Relaxed structures: Ag(001) on Nb2C(0001) (anti-CdI2 structure)

The metal film is strained to fit the substrate, and the learned potential PET-MAD placed it. DFT then relaxed the substrate's upper half and the film's two nearest planes, with the rest of the film rigid.

The substrate's slab alone (24 C and 48 Nb atoms), relaxed in r2SCAN+rVV10:
72
Lattice="-9.3808 0 0 3.1269 -10.832 0 0 0 27.106" pbc="T T F"
Nb -4.69 -9.929 5.5
Nb -1.564 -9.929 5.5
Nb 1.563 -9.929 5.5
Nb -6.254 -7.221 5.5
Nb -3.127 -7.221 5.5
Nb 0 -7.221 5.5
Nb -7.817 -4.513 5.5
Nb -4.691 -4.513 5.5
Nb -1.563 -4.513 5.5
Nb -6.254 -1.805 5.5
Nb -3.127 -1.805 5.5
Nb 0 -1.805 5.5
C -4.69 -8.124 6.696
C -1.563 -8.124 6.696
C 1.564 -8.124 6.696
C -6.254 -5.416 6.696
C -3.127 -5.416 6.696
C 0 -5.416 6.696
C -7.817 -2.708 6.696
C -4.69 -2.708 6.696
C -1.563 -2.708 6.696
C -6.254 0 6.696
C -3.127 0 6.696
C 0 0 6.696
Nb -6.254 -9.027 7.938
Nb -3.127 -9.027 7.938
Nb 0 -9.027 7.938
Nb -4.69 -6.319 7.938
Nb -1.563 -6.319 7.938
Nb 1.563 -6.319 7.938
Nb -6.254 -3.611 7.938
Nb -3.127 -3.611 7.938
Nb 0 -3.611 7.938
Nb -7.817 -0.903 7.938
Nb -4.69 -0.903 7.938
Nb -1.563 -0.903 7.938
Nb -4.69 -9.932 10.459
Nb -1.563 -9.932 10.459
Nb 1.564 -9.931 10.459
Nb -6.253 -7.224 10.459
Nb -3.126 -7.224 10.459
Nb 0 -7.224 10.459
Nb -7.817 -4.516 10.459
Nb -4.69 -4.516 10.459
Nb -1.563 -4.516 10.459
Nb -6.253 -1.808 10.459
Nb -3.127 -1.808 10.459
Nb 0 -1.808 10.459
C -4.69 -8.125 11.698
C -1.563 -8.125 11.698
C 1.564 -8.125 11.698
C -6.253 -5.417 11.698
C -3.126 -5.417 11.698
C 0 -5.417 11.698
C -7.817 -2.709 11.698
C -4.69 -2.709 11.698
C -1.563 -2.709 11.698
C -6.253 -0.001 11.698
C -3.126 -0.001 11.698
C 0 -0.001 11.698
Nb -6.253 -9.026 12.896
Nb -3.126 -9.026 12.896
Nb 0 -9.026 12.896
Nb -4.69 -6.318 12.896
Nb -1.563 -6.318 12.896
Nb 1.564 -6.318 12.896
Nb -6.254 -3.61 12.896
Nb -3.126 -3.61 12.896
Nb 0 -3.61 12.896
Nb -7.817 -0.902 12.896
Nb -4.69 -0.902 12.896
Nb -1.563 -0.902 12.896

The strained film alone (48 Ag atoms), relaxed in r2SCAN+rVV10:
48
Lattice="-9.3808 0 0 3.1269 -10.832 0 0 0 27.106" pbc="T T F"
Ag 0.967 -10.111 15.226
Ag -5.547 -9.208 15.226
Ag -2.681 -8.305 15.226
Ag 0.186 -7.403 15.226
Ag -6.329 -6.5 15.226
Ag -3.462 -5.597 15.226
Ag -0.596 -4.695 15.226
Ag -7.111 -3.792 15.226
Ag -4.244 -2.889 15.226
Ag -1.378 -1.987 15.226
Ag -7.892 -1.084 15.226
Ag -5.026 -0.181 15.226
Ag -3.722 -10.111 17.205
Ag -0.856 -9.208 17.205
Ag 2.01 -8.305 17.205
Ag -4.504 -7.402 17.205
Ag -1.638 -6.5 17.205
Ag 1.229 -5.597 17.205
Ag -5.286 -4.694 17.205
Ag -2.419 -3.792 17.205
Ag 0.447 -2.889 17.205
Ag -6.068 -1.986 17.205
Ag -3.201 -1.084 17.205
Ag -0.335 -0.181 17.205
Ag 0.97 -10.108 19.218
Ag -5.544 -9.206 19.218
Ag -2.678 -8.303 19.218
Ag 0.188 -7.4 19.218
Ag -6.326 -6.498 19.218
Ag -3.46 -5.595 19.218
Ag -0.593 -4.692 19.218
Ag -7.108 -3.79 19.218
Ag -4.241 -2.887 19.218
Ag -1.375 -1.984 19.218
Ag -7.889 -1.082 19.218
Ag -5.023 -0.179 19.218
Ag -3.72 -10.108 21.256
Ag -0.854 -9.206 21.256
Ag 2.013 -8.303 21.256
Ag -4.502 -7.4 21.256
Ag -1.636 -6.498 21.256
Ag 1.231 -5.595 21.256
Ag -5.284 -4.692 21.256
Ag -2.417 -3.79 21.256
Ag 0.449 -2.887 21.256
Ag -6.065 -1.984 21.256
Ag -3.199 -1.082 21.256
Ag -0.333 -0.179 21.256
